Relaxed surfaces of SiPt2 (I4/mmm)

Miller indices refer to the conventional cell with roughly a = 3.9 Å, c = 5.9 Å. A slab's termination, or an adsorbate's site, needn't be the most stable one. Unless it was free, the lattice is the bulk crystal's, which may come from another functional.

A (001) slab (20 Pt and 10 Si atoms), relaxed in r2SCAN+rVV10:
30
Lattice="5.5661 0 0 0 5.5661 0 0 0 29.0396" pbc="T T F"
Si 0 0 7.452
Pt 1.422 1.421 8.651
Pt 4.144 1.421 8.651
Pt 1.422 4.145 8.651
Pt 4.144 4.145 8.651
Si 2.783 0 10.056
Si 0 2.783 10.054
Pt 1.392 1.391 11.587
Pt 4.174 1.391 11.587
Pt 1.392 4.175 11.587
Pt 4.174 4.175 11.587
Si 0 0 13.043
Si 2.783 2.783 13.037
Pt 1.393 1.392 14.52
Pt 4.174 1.392 14.52
Pt 1.393 4.175 14.52
Pt 4.174 4.175 14.52
Si 2.783 0 16.002
Si 0 2.783 15.996
Pt 1.392 1.392 17.452
Pt 4.174 1.392 17.452
Pt 1.392 4.174 17.452
Pt 4.174 4.174 17.452
Si 0 0 18.986
Si 2.783 2.783 18.984
Pt 1.422 1.362 20.388
Pt 4.144 1.362 20.388
Pt 1.422 4.204 20.388
Pt 4.144 4.204 20.388
Si 0 2.783 21.588

A (001) slab (10 Pt and 5 Si atoms), relaxed in r2SCAN+rVV10 with the first 6 atoms held:
15
Lattice="3.9359 0 0 0 3.9359 0 0 0 27.5576" pbc="T T F"
Si 0 0 11.556
Pt 1.968 0 13.038
Pt 0 1.968 13.038
Si 1.968 1.968 14.52
Pt 1.968 0 16.002
Pt 0 1.968 16.002
Pt 1.968 0 7.204
Pt 0 1.968 7.204
Si 1.968 1.968 8.544
Pt 1.968 0 10.113
Pt 0 1.968 10.113
Si 0 0 17.505
Pt 1.968 0 19.012
Pt 0 1.968 19.012
Si 1.968 1.968 20.422

A (101) slab (10 Pt and 5 Si atoms), relaxed in r2SCAN+rVV10:
15
Lattice="3.9359 0 0 -1.9679 3.5577 0 0 0 28.9751" pbc="T T F"
Pt 0 0.399 7.361
Si 1.968 1.604 7.876
Pt 0 2.765 8.8
Pt 1.968 1.57 10.387
Si 0 2.782 11.222
Pt 0 0.442 12.027
Pt 0 2.903 13.668
Si 0 0.584 14.488
Pt 1.968 1.823 15.307
Pt 0 0.727 16.948
Si 1.968 1.945 17.753
Pt 0 3.156 18.588
Pt 1.968 1.961 20.175
Si 0 3.122 21.099
Pt 0 0.769 21.614

A (112) slab (16 Pt and 8 Si atoms), relaxed in r2SCAN+rVV10:
24
Lattice="4.0657 0 0 0 5.5661 0 0 0 28.422" pbc="T T F"
Si 0.423 0 7.118
Pt 2.456 1.344 7.248
Pt 2.456 4.222 7.248
Si 2.459 2.783 9.143
Pt 0.426 1.4 9.202
Pt 0.426 4.166 9.202
Si 0.433 0 11.171
Pt 2.466 1.393 11.203
Pt 2.466 4.173 11.203
Pt 0.442 1.393 13.21
Si 2.475 2.783 13.204
Pt 0.442 4.173 13.21
Si 0.452 0 15.218
Pt 2.485 1.39 15.212
Pt 2.485 4.176 15.212
Pt 0.462 1.39 17.219
Pt 0.462 4.177 17.219
Si 2.494 2.783 17.251
Pt 2.501 1.383 19.22
Pt 2.501 4.183 19.22
Si 0.468 0 19.279
Pt 0.472 1.439 21.174
Pt 0.472 4.127 21.174
Si 2.505 2.783 21.304

A (213) slab (20 Pt and 10 Si atoms), relaxed in r2SCAN+rVV10:
30
Lattice="4.0657 0 0 1.9051 8.5922 0 0 0 26.706" pbc="T T F"
Pt 0.51 0.95 7.376
Si 2.533 2.27 7.48
Pt 4.551 3.57 7.902
Pt 4.488 6.266 8.562
Si 2.443 7.548 8.669
Pt 2.551 0.34 9.129
Pt 2.51 3.075 9.821
Si 4.523 4.42 10.102
Pt 2.47 5.767 10.438
Pt 2.423 8.474 11.042
Si 2.537 1.234 11.375
Pt 4.556 2.587 11.755
Pt 4.505 5.312 12.378
Si 2.455 6.672 12.684
Pt 4.471 8.028 13.015
Pt 2.522 2.141 13.691
Si 4.539 3.496 14.022
Pt 2.489 4.857 14.328
Pt 2.438 7.581 14.951
Si 2.551 0.342 15.331
Pt 0.505 1.695 15.664
Pt 4.523 4.402 16.268
Si 2.47 5.748 16.604
Pt 4.483 7.093 16.885
Pt 2.537 1.236 17.577
Si 4.551 2.621 18.037
Pt 2.505 3.902 18.144
Pt 2.442 6.599 18.804
Si 4.461 7.898 19.226
Pt 0.512 0.626 19.33
